Relaxed point defects in BiGeTe3 (C2/m)

Each is one defect in a periodic cell, named by the atoms that it adds and removes. Nearby atoms may have rearranged, and its site needn't be the most stable one. Unless it was free, the lattice is the bulk crystal's, which may come from another functional.

One Ge vacancy (Bi12Ge11Te36), relaxed in r2SCAN+rVV10:
59
Lattice="0 12.6965 0 10.9963 -6.3482 0.0258 15.8525 -19.0447 -14.8097" pbc="T T T"
Bi 23.333 -14.727 -14.695
Bi 19.415 -8.515 -14.601
Bi 16.012 -10.61 -14.516
Ge 23.193 -19.006 -13.572
Ge 19.547 -12.755 -13.584
Te 16.033 -17.946 -13.378
Te 24.391 -21.172 -12.838
Te 20.735 -18.986 -12.758
Te 17.094 -12.974 -12.777
Te 24.448 -12.458 -12.793
Te 20.834 -10.641 -12.788
Te 24.418 -16.902 -12.688
Te 20.83 -14.829 -12.74
Te 17.181 -8.677 -12.681
Te 19.517 -16.894 -9.4
Te 15.871 -14.814 -9.414
Te 12.216 -12.672 -9.404
Te 19.549 -12.664 -9.4
Te 15.859 -10.553 -9.393
Te 12.223 -8.434 -9.413
Te 19.546 -8.45 -9.408
Te 15.891 -6.297 -9.42
Te 12.207 -4.179 -9.405
Ge 17.092 -12.687 -8.591
Ge 13.44 -6.305 -8.591
Ge 9.756 0.03 -8.596
Bi 13.434 -10.547 -7.378
Bi 9.77 -8.438 -7.405
Bi 17.091 -8.446 -7.4
Bi 9.76 -4.191 -7.397
Bi 17.096 -4.206 -7.369
Bi 13.424 -2.093 -7.384
Ge 17.09 -12.679 -6.179
Ge 13.431 -6.318 -6.181
Ge 9.758 0.048 -6.186
Te 14.655 -8.448 -5.368
Te 10.973 -6.334 -5.375
Te 7.297 -4.184 -5.405
Te 14.648 -4.193 -5.353
Te 10.986 -2.087 -5.382
Te 7.301 0.026 -5.374
Te 14.638 0.036 -5.355
Te 7.341 4.254 -5.371
Te 10.969 2.173 -5.347
Te 9.701 -4.208 -2.204
Te 6.029 -2.057 -2.064
Te 2.467 4.217 -2.061
Te 9.785 0.025 -2.009
Te 6.139 6.314 -2.015
Te 2.5 0.008 -1.947
Te 6.146 2.184 -1.914
Te 2.442 8.469 -1.93
Te 9.99 4.338 -1.687
Ge 7.343 -0.041 -1.179
Ge 3.681 6.331 -1.185
Ge 11.072 -6.085 -1.047
Bi 7.256 -4.158 -0.128
Bi 10.882 -2.188 -0.138
Bi 3.822 2.169 -0.07
